Relaxed structures from a DFT study of Ti on Ga's site at the antiphase boundary on (110) in GaSb (F-43m)

They can include metastable forms, forms that only their symmetry keeps from distorting, and reference structures, such as a clean host or a free molecule. Many lattices were held, and may come from another functional. Learned potentials proposed many of the starting structures, and made any amorphous part.

A periodic cell with the fault and a point defect at one site (63 Ga, 64 Sb and 1 Ti atoms, charge +1), relaxed in r2SCAN:
128
Lattice="8.673 -6.1327 0 8.673 6.1327 0 0 0 34.7238" pbc="T T T"
Ga 6.508 -3.012 1.042
Ga 10.839 -3.012 1.042
Sb 4.339 -1.482 1.047
Sb 8.674 -1.48 1.049
Sb 13.008 -1.482 1.047
Ga 6.502 3.119 1.047
Ga 10.845 3.119 1.047
Sb 8.673 4.646 1.049
Ga 8.673 -6.071 3.196
Sb 6.5 -4.551 3.215
Sb 10.847 -4.551 3.215
Ga 4.338 0.049 3.206
Ga 8.673 0.041 3.216
Ga 13.008 0.049 3.206
Sb 6.508 1.578 3.215
Sb 10.839 1.578 3.215
Ga 6.498 -2.974 5.343
Ga 10.848 -2.974 5.342
Sb 4.332 -1.453 5.396
Sb 8.673 -1.462 5.407
Sb 13.014 -1.453 5.396
Ga 6.472 3.104 5.379
Ga 10.875 3.104 5.38
Sb 8.673 4.635 5.391
Sb 6.519 1.494 7.501
Sb 10.828 1.494 7.501
Sb 2.255 1.558 7.506
Sb 15.093 1.557 7.506
Ti 8.673 -6.096 7.609
Ga 4.383 -0.089 7.686
Ga 8.674 -0.073 7.682
Ga 12.964 -0.089 7.686
Ga 4.326 -1.475 9.681
Ga 8.673 -1.475 9.665
Ga 13.02 -1.474 9.682
Ga 8.671 4.612 9.67
Sb 6.493 3.078 9.849
Sb 10.852 3.079 9.848
Sb 6.501 -3.02 9.877
Sb 10.846 -3.02 9.877
Sb 4.334 -0.07 11.941
Sb 8.674 -0.074 11.933
Sb 13.013 -0.07 11.941
Sb 8.674 6.057 11.926
Ga 6.505 1.448 11.975
Ga 10.842 1.449 11.974
Ga 2.166 1.452 11.972
Ga 15.182 1.452 11.972
Sb 6.508 -3.117 14.112
Sb 10.84 -3.117 14.112
Ga 4.338 -1.588 14.12
Ga 8.674 -1.584 14.119
Ga 13.009 -1.588 14.12
Sb 6.505 3.015 14.11
Sb 10.843 3.015 14.11
Ga 8.674 4.542 14.12
Sb 4.337 -0.053 16.279
Sb 8.674 -0.052 16.279
Sb 13.01 -0.053 16.279
Ga 2.169 1.478 16.282
Ga 6.506 1.477 16.281
Ga 10.842 1.477 16.281
Ga 15.178 1.478 16.282
Sb 8.674 6.082 16.277
Sb 6.506 -3.118 18.441
Sb 10.842 -3.118 18.441
Ga 4.338 -1.588 18.448
Ga 8.674 -1.589 18.448
Ga 13.01 -1.588 18.448
Sb 6.505 3.015 18.44
Sb 10.843 3.015 18.44
Ga 8.674 4.543 18.446
Sb 4.337 -0.048 20.608
Sb 8.674 -0.049 20.608
Sb 13.01 -0.048 20.608
Ga 2.168 1.481 20.609
Ga 6.506 1.482 20.609
Ga 10.842 1.482 20.609
Ga 15.179 1.481 20.609
Sb 8.674 6.083 20.607
Sb 6.506 -3.133 22.78
Sb 10.842 -3.133 22.781
Ga 4.338 -1.609 22.758
Ga 8.674 -1.608 22.758
Ga 13.01 -1.609 22.758
Sb 6.506 3 22.78
Sb 10.842 3 22.781
Ga 8.674 4.525 22.758
Sb 8.674 -6.096 24.859
Sb 4.337 0.036 24.858
Sb 8.674 0.036 24.858
Sb 13.011 0.036 24.858
Ga 6.506 -4.547 25.042
Ga 10.842 -4.547 25.042
Ga 6.505 1.585 25.042
Ga 10.843 1.585 25.042
Ga 6.505 -3.115 27.006
Ga 10.843 -3.115 27.007
Ga 6.505 3.017 27.007
Ga 10.843 3.017 27.007
Sb 4.337 -1.565 27.193
Sb 8.674 -1.566 27.192
Sb 13.01 -1.565 27.193
Sb 8.674 4.566 27.192
Ga 8.674 -6.056 29.292
Sb 6.506 -4.531 29.269
Sb 10.842 -4.531 29.269
Ga 4.337 0.079 29.291
Ga 8.674 0.078 29.291
Ga 13.01 0.079 29.291
Sb 6.506 1.602 29.27
Sb 10.842 1.603 29.27
Ga 6.506 -3.014 31.439
Ga 10.842 -3.014 31.439
Sb 4.338 -1.483 31.442
Sb 8.674 -1.483 31.442
Sb 13.01 -1.483 31.442
Ga 6.506 3.119 31.441
Ga 10.842 3.119 31.441
Sb 8.674 4.65 31.445
Ga 8.674 -6.075 33.604
Sb 6.504 -4.548 33.609
Sb 10.843 -4.548 33.609
Ga 4.338 0.055 33.601
Ga 8.674 0.055 33.602
Ga 13.009 0.055 33.601
Sb 6.506 1.586 33.611
Sb 10.841 1.585 33.611

A periodic cell with the fault and a point defect at one site (63 Ga, 64 Sb and 1 Ti atoms, charge +1), relaxed in r2SCAN:
128
Lattice="8.673 -6.1327 0 8.673 6.1327 0 0 0 34.7238" pbc="T T T"
Ga 6.501 -3.014 1.043
Ga 10.841 -3.003 1.025
Sb 4.334 -1.482 1.041
Sb 8.668 -1.482 1.045
Sb 13.014 -1.483 1.043
Ga 6.508 3.119 1.043
Ga 10.842 3.115 1.048
Sb 8.676 4.651 1.042
Ga 8.652 -6.107 3.219
Sb 10.841 -4.556 3.224
Sb 6.508 -4.545 3.22
Ga 4.357 0.025 3.218
Ga 8.673 0.063 3.195
Ga 13.009 0.063 3.193
Sb 6.502 1.588 3.22
Sb 10.841 1.589 3.227
Ga 6.472 -3.017 5.388
Ti 10.843 -3.004 5.429
Sb 4.326 -1.465 5.413
Sb 8.64 -1.451 5.405
Sb 13.045 -1.449 5.405
Ga 6.538 3.116 5.387
Ga 10.842 3.127 5.389
Sb 8.685 4.668 5.414
Sb 6.504 1.501 7.508
Sb 10.842 1.501 7.5
Sb 15.181 1.501 7.508
Sb 2.169 1.46 7.57
Ga 4.368 -0.093 7.7
Ga 8.673 -0.047 7.713
Ga 13.012 -0.045 7.713
Ga 8.644 6.04 7.701
Ga 4.338 -1.495 9.69
Ga 8.669 -1.486 9.674
Ga 13.017 -1.486 9.673
Ga 8.674 4.638 9.69
Sb 10.843 3.09 9.843
Sb 6.507 -3.041 9.853
Sb 10.843 -3.025 9.88
Sb 6.505 3.092 9.853
Sb 4.34 -0.069 11.935
Sb 8.676 -0.07 11.931
Sb 13.01 -0.07 11.931
Sb 8.673 6.063 11.936
Ga 2.17 1.449 11.979
Ga 6.508 1.455 11.964
Ga 10.843 1.457 11.959
Ga 15.178 1.454 11.964
Sb 6.506 -3.117 14.107
Sb 10.843 -3.113 14.113
Ga 4.338 -1.587 14.115
Ga 8.673 -1.585 14.113
Ga 13.013 -1.585 14.113
Sb 6.507 3.016 14.107
Sb 10.843 3.015 14.105
Ga 8.676 4.545 14.116
Sb 4.339 -0.052 16.275
Sb 8.675 -0.051 16.274
Sb 13.012 -0.052 16.275
Ga 2.17 1.477 16.28
Ga 6.507 1.478 16.276
Ga 10.843 1.478 16.275
Ga 15.18 1.478 16.277
Sb 8.674 6.081 16.275
Sb 6.506 -3.117 18.436
Sb 10.843 -3.116 18.438
Ga 4.338 -1.588 18.443
Ga 8.674 -1.587 18.442
Ga 13.011 -1.587 18.443
Sb 6.506 3.016 18.436
Sb 10.843 3.016 18.435
Ga 8.674 4.545 18.443
Sb 4.338 -0.047 20.604
Sb 8.674 -0.047 20.603
Sb 13.011 -0.046 20.603
Ga 2.169 1.484 20.605
Ga 6.506 1.484 20.604
Ga 10.842 1.484 20.604
Ga 15.179 1.484 20.604
Sb 8.674 6.086 20.603
Sb 6.506 -3.129 22.776
Sb 10.842 -3.13 22.777
Ga 4.337 -1.606 22.754
Ga 8.674 -1.605 22.753
Ga 13.01 -1.605 22.753
Sb 6.506 3.003 22.776
Sb 10.842 3.003 22.776
Ga 8.674 4.528 22.753
Sb 8.673 -6.092 24.853
Sb 4.337 0.04 24.853
Sb 8.674 0.04 24.853
Sb 13.01 0.04 24.853
Ga 6.505 -4.543 25.037
Ga 10.842 -4.544 25.038
Ga 6.505 1.59 25.037
Ga 10.842 1.59 25.037
Ga 6.505 -3.111 27.001
Ga 10.842 -3.111 27.002
Ga 6.505 3.022 27.001
Ga 10.842 3.022 27.001
Sb 4.337 -1.561 27.188
Sb 8.673 -1.562 27.187
Sb 13.01 -1.561 27.187
Sb 8.673 4.571 27.187
Ga 8.673 -6.051 29.286
Sb 6.505 -4.526 29.265
Sb 10.841 -4.527 29.266
Ga 4.337 0.083 29.286
Ga 8.673 0.082 29.285
Ga 13.009 0.083 29.285
Sb 6.505 1.606 29.265
Sb 10.841 1.607 29.265
Ga 6.504 -3.011 31.435
Ga 10.841 -3.007 31.435
Sb 4.336 -1.479 31.437
Sb 8.672 -1.479 31.437
Sb 13.011 -1.479 31.437
Ga 6.506 3.122 31.435
Ga 10.841 3.122 31.437
Sb 8.674 4.654 31.438
Ga 8.669 -6.076 33.599
Sb 10.841 -4.551 33.602
Sb 6.503 -4.544 33.606
Ga 4.34 0.057 33.598
Ga 8.674 0.057 33.596
Ga 13.008 0.057 33.595
Sb 6.507 1.589 33.606
Sb 10.841 1.587 33.608

A periodic cell with the fault and a point defect at one site (63 Ga, 64 Sb and 1 Ti atoms, charge +1), relaxed in r2SCAN:
128
Lattice="8.673 -6.1327 0 8.673 6.1327 0 0 0 34.7238" pbc="T T T"
Ga 6.506 -3.007 1.029
Ga 10.842 -3.007 1.029
Sb 4.335 -1.482 1.049
Sb 13.013 -1.482 1.049
Sb 8.673 4.63 1.041
Sb 8.674 -1.481 1.056
Ga 6.482 3.085 1.053
Ga 10.865 3.085 1.053
Sb 6.472 -4.534 3.236
Sb 10.876 -4.534 3.236
Ga 4.366 0.017 3.234
Ga 8.673 0.029 3.235
Ga 12.981 0.017 3.235
Sb 6.514 1.575 3.237
Sb 10.833 1.575 3.236
Ti 8.675 -6.095 3.256
Ga 6.504 -2.983 5.424
Ga 10.843 -2.984 5.424
Sb 4.335 -1.461 5.433
Sb 8.674 -1.463 5.422
Sb 13.012 -1.461 5.432
Ga 6.474 3.103 5.407
Ga 10.873 3.104 5.407
Sb 8.673 4.626 5.458
Sb 2.171 1.497 7.514
Sb 6.507 1.489 7.521
Sb 10.841 1.49 7.521
Sb 15.176 1.497 7.514
Ga 4.336 -0.056 7.708
Ga 8.674 -0.064 7.699
Ga 13.012 -0.055 7.708
Ga 8.674 6.086 7.731
Ga 4.34 -1.482 9.676
Ga 8.674 -1.481 9.674
Ga 13.008 -1.481 9.676
Ga 8.674 4.636 9.688
Sb 6.507 -3.033 9.849
Sb 10.841 -3.033 9.849
Sb 6.5 3.098 9.85
Sb 10.847 3.098 9.85
Sb 4.338 -0.066 11.931
Sb 8.673 -0.066 11.93
Sb 13.009 -0.066 11.931
Sb 8.673 6.071 11.931
Ga 2.17 1.46 11.959
Ga 6.506 1.459 11.961
Ga 10.841 1.458 11.962
Ga 15.176 1.46 11.959
Sb 6.505 -3.112 14.103
Sb 10.841 -3.112 14.103
Ga 4.337 -1.582 14.111
Ga 8.673 -1.582 14.11
Ga 13.009 -1.582 14.111
Sb 6.505 3.021 14.104
Sb 10.842 3.021 14.104
Ga 8.673 4.55 14.111
Sb 4.337 -0.047 16.272
Sb 8.673 -0.047 16.271
Sb 13.01 -0.047 16.272
Ga 2.169 1.482 16.271
Ga 6.505 1.482 16.272
Ga 10.841 1.483 16.272
Ga 15.178 1.482 16.271
Sb 8.673 6.086 16.271
Sb 6.505 -3.113 18.432
Sb 10.842 -3.113 18.432
Ga 4.337 -1.583 18.439
Ga 8.674 -1.583 18.437
Ga 13.01 -1.583 18.439
Sb 6.505 3.02 18.432
Sb 10.842 3.02 18.432
Ga 8.674 4.549 18.437
Sb 4.337 -0.043 20.6
Sb 8.674 -0.043 20.599
Sb 13.01 -0.043 20.6
Ga 2.169 1.487 20.598
Ga 6.506 1.487 20.599
Ga 10.842 1.487 20.599
Ga 15.179 1.487 20.598
Sb 8.674 6.089 20.599
Ga 4.338 -1.603 22.748
Ga 8.674 -1.603 22.747
Ga 13.01 -1.603 22.748
Ga 8.674 4.53 22.748
Sb 6.506 -3.127 22.772
Sb 10.842 -3.127 22.772
Sb 6.506 3.006 22.772
Sb 10.842 3.006 22.772
Sb 8.674 -6.091 24.851
Sb 4.338 0.042 24.85
Sb 8.674 0.041 24.85
Sb 13.011 0.042 24.85
Ga 6.506 -4.542 25.031
Ga 10.842 -4.542 25.031
Ga 6.506 1.59 25.032
Ga 10.842 1.59 25.032
Ga 6.506 -3.111 26.996
Ga 10.843 -3.111 26.996
Ga 6.505 3.021 26.997
Ga 10.843 3.021 26.997
Sb 4.338 -1.562 27.183
Sb 8.674 -1.562 27.184
Sb 13.011 -1.562 27.183
Sb 8.674 4.57 27.184
Ga 8.675 -6.051 29.281
Sb 6.506 -4.529 29.26
Sb 10.843 -4.529 29.26
Ga 4.339 0.08 29.281
Ga 8.675 0.078 29.284
Ga 13.01 0.08 29.282
Sb 6.507 1.604 29.262
Sb 10.842 1.604 29.262
Ga 6.507 -3.015 31.431
Ga 10.842 -3.015 31.431
Sb 4.34 -1.484 31.434
Sb 8.674 -1.484 31.437
Sb 13.009 -1.484 31.434
Ga 6.503 3.117 31.434
Ga 10.846 3.117 31.434
Sb 8.674 4.644 31.431
Ga 8.674 -6.073 33.579
Sb 6.501 -4.553 33.603
Sb 10.847 -4.553 33.603
Ga 4.34 0.047 33.595
Ga 8.674 0.044 33.602
Ga 13.008 0.047 33.596
Sb 6.508 1.578 33.601
Sb 10.84 1.578 33.601

A periodic cell with the fault and a point defect at one site (63 Ga, 64 Sb and 1 Ti atoms, charge +1), relaxed in r2SCAN:
128
Lattice="8.673 -6.1327 0 8.673 6.1327 0 0 0 34.7238" pbc="T T T"
Ga 6.475 -3.047 1.069
Ti 10.842 -3.033 1.071
Sb 4.326 -1.489 1.066
Sb 8.643 -1.47 1.065
Sb 13.039 -1.469 1.066
Ga 6.533 3.086 1.069
Ga 10.841 3.096 1.069
Sb 8.682 4.643 1.066
Sb 10.84 1.583 3.248
Sb 6.506 -4.55 3.254
Sb 10.841 -4.579 3.281
Ga 4.362 0.014 3.253
Ga 17.32 0.014 3.253
Ga 8.672 0.054 3.274
Ga 13.009 0.055 3.274
Sb 6.503 1.583 3.254
Ga 6.502 -2.997 5.415
Ga 10.841 -2.982 5.441
Sb 4.335 -1.471 5.442
Sb 8.667 -1.469 5.437
Sb 13.015 -1.468 5.437
Ga 6.508 3.136 5.415
Ga 10.841 3.134 5.409
Sb 8.675 4.661 5.442
Sb 2.169 1.496 7.523
Sb 6.508 1.502 7.516
Sb 10.841 1.502 7.513
Sb 15.176 1.502 7.516
Ga 4.342 -0.048 7.704
Ga 8.675 -0.05 7.706
Ga 13.009 -0.048 7.705
Ga 8.669 6.083 7.705
Ga 4.337 -1.477 9.672
Ga 8.673 -1.477 9.674
Ga 13.011 -1.477 9.672
Ga 8.675 4.656 9.674
Sb 6.505 -3.026 9.849
Sb 6.506 3.107 9.849
Sb 10.842 3.105 9.847
Sb 10.842 -3.025 9.851
Sb 4.338 -0.06 11.928
Sb 8.674 -0.06 11.928
Sb 13.01 -0.06 11.928
Sb 8.674 6.073 11.929
Ga 2.169 1.463 11.957
Ga 6.506 1.464 11.956
Ga 10.842 1.464 11.956
Ga 15.178 1.464 11.956
Sb 6.506 -3.107 14.101
Sb 10.842 -3.107 14.101
Ga 4.338 -1.577 14.106
Ga 8.674 -1.577 14.106
Ga 13.01 -1.577 14.106
Sb 6.506 3.026 14.101
Sb 10.842 3.026 14.1
Ga 8.674 4.555 14.106
Sb 4.338 -0.043 16.269
Sb 8.674 -0.043 16.268
Sb 13.01 -0.043 16.269
Ga 2.169 1.486 16.266
Ga 6.506 1.486 16.266
Ga 10.842 1.486 16.266
Ga 15.179 1.486 16.266
Sb 8.674 6.09 16.268
Sb 6.506 -3.11 18.429
Sb 10.842 -3.11 18.429
Ga 4.338 -1.58 18.433
Ga 8.674 -1.581 18.431
Ga 13.011 -1.58 18.433
Sb 6.506 3.023 18.429
Sb 10.842 3.023 18.429
Ga 8.674 4.552 18.432
Sb 4.338 -0.041 20.597
Sb 8.674 -0.042 20.596
Sb 13.011 -0.041 20.597
Ga 2.169 1.489 20.593
Ga 6.506 1.489 20.592
Ga 10.842 1.489 20.593
Ga 15.179 1.489 20.592
Sb 8.674 6.091 20.596
Ga 4.338 -1.603 22.742
Ga 8.674 -1.603 22.741
Ga 13.011 -1.603 22.742
Ga 8.674 4.53 22.741
Sb 6.506 -3.127 22.768
Sb 10.843 -3.127 22.768
Sb 6.506 3.006 22.768
Sb 10.843 3.006 22.768
Sb 8.674 -6.093 24.847
Sb 4.339 0.04 24.847
Sb 8.675 0.04 24.846
Sb 13.011 0.04 24.847
Ga 6.506 -4.544 25.024
Ga 10.842 -4.546 25.024
Ga 6.507 1.589 25.024
Ga 10.843 1.59 25.025
Ga 6.506 -3.115 26.991
Ga 10.843 -3.112 26.989
Ga 6.506 3.018 26.991
Ga 10.843 3.017 26.994
Sb 4.338 -1.565 27.179
Sb 8.674 -1.565 27.179
Sb 13.012 -1.565 27.179
Sb 8.675 4.567 27.179
Sb 10.842 -4.54 29.248
Ga 8.67 -6.06 29.278
Sb 6.505 -4.532 29.256
Ga 4.342 0.074 29.278
Ga 8.675 0.074 29.277
Ga 13.01 0.075 29.277
Sb 6.508 1.6 29.256
Sb 10.842 1.599 29.259
Ga 6.504 -3.025 31.43
Ga 10.842 -3.011 31.405
Sb 4.336 -1.494 31.428
Sb 8.669 -1.49 31.433
Sb 13.015 -1.49 31.432
Ga 6.507 3.108 31.429
Ga 10.843 3.105 31.436
Sb 8.676 4.639 31.428
Sb 6.506 -4.55 33.609
Sb 10.841 -4.577 33.587
Ga 4.363 0.016 33.603
Ga 17.32 0.015 33.604
Ga 8.673 0.057 33.584
Ga 13.009 0.056 33.583
Sb 6.503 1.583 33.609
Sb 10.842 1.583 33.616
